Relaxed point defects in Pd5Cd2Tl (I4/mmm)

Each is one defect in a periodic cell, named by the atoms that it adds and removes. Nearby atoms may have rearranged, and its site needn't be the most stable one. Unless it was free, the lattice is the bulk crystal's, which may come from another functional.

One interstitial Cu atom (Cd18CuPd45Tl9), relaxed in r2SCAN with the lattice free:
73
Lattice="-6.3974 -6.3975 7.498 6.3974 -6.3975 7.4979 -25.5897 -0.0001 14.996" pbc="T T T"
Cd -2.127 -2.139 3.444
Pd -2.127 -4.523 5.563
Pd 2.135 -4.264 5.6
Pd -4.511 -2.139 5.563
Tl -4.221 -4.233 7.502
Pd -10.619 -2.139 7.525
Pd -6.429 -2.139 7.525
Pd -8.524 -6.352 9.305
Pd -4.264 -6.398 9.367
Pd 0.011 -6.398 9.367
Pd -10.662 -4.277 9.367
Pd -6.386 -4.277 9.367
Pd -12.626 -2.139 9.501
Cd -4.214 -8.536 11.188
Cd -0.039 -8.536 11.188
Cd -10.641 -6.419 11.186
Cd -6.407 -6.419 11.186
Cd -8.524 -4.226 11.188
Cd -14.921 -2.139 11.183
Cd -2.127 -6.453 11.269
Cd -12.766 -4.295 11.293
Pd 0.01 -10.662 13.098
Pd -6.14 -8.536 13.061
Pd -2.127 -8.536 13.108
Pd -12.785 -6.411 13.098
Pd -4.263 -6.411 13.098
Pd -8.524 -6.152 13.061
Pd -14.921 -4.268 13.085
Pd -10.649 -4.275 13.098
Pd -17.05 -2.139 13.085
Cu -8.524 -8.536 13.381
Tl -2.127 -10.659 14.961
Tl -6.429 -10.631 15
Tl -14.921 -6.414 14.961
Tl -10.619 -6.442 15
Tl -6.429 -6.442 15
Pd -17.07 -4.288 14.955
Pd -12.773 -4.288 14.955
Pd -21.319 -4.234 15.023
Tl -19.196 -2.139 14.962
Pd -8.524 -8.536 15.684
Pd -25.532 -2.139 16.803
Pd -14.921 -8.536 16.871
Pd -17.06 -6.398 16.865
Pd -12.783 -6.398 16.865
Pd -23.457 -4.277 16.865
Pd -19.181 -4.277 16.865
Pd -8.524 -10.832 16.999
Pd -10.819 -8.536 16.999
Pd -21.319 -6.241 16.999
Cd -14.921 -6.449 18.686
Cd -25.599 -4.256 18.684
Cd -10.68 -10.692 18.791
Cd -17.004 -8.536 18.767
Cd -12.838 -8.536 18.767
Cd -23.475 -6.38 18.791
Cd -19.163 -6.38 18.791
Cd -21.319 -4.222 18.767
Pd -12.796 -10.672 20.596
Pd -19.19 -8.536 20.583
Pd -14.921 -8.536 20.606
Pd -25.591 -6.4 20.596
Pd -21.319 -6.407 20.583
Pd -17.047 -6.4 20.596
Tl -21.319 -8.536 22.458
Tl -17.044 -8.536 22.459
Pd -27.716 -6.441 22.521
Pd -23.468 -6.387 22.453
Pd -19.17 -6.387 22.453
Pd -21.319 -10.721 24.301
Pd -23.503 -8.536 24.301
Pd -27.716 -8.536 24.369
Cd -23.436 -10.654 26.182
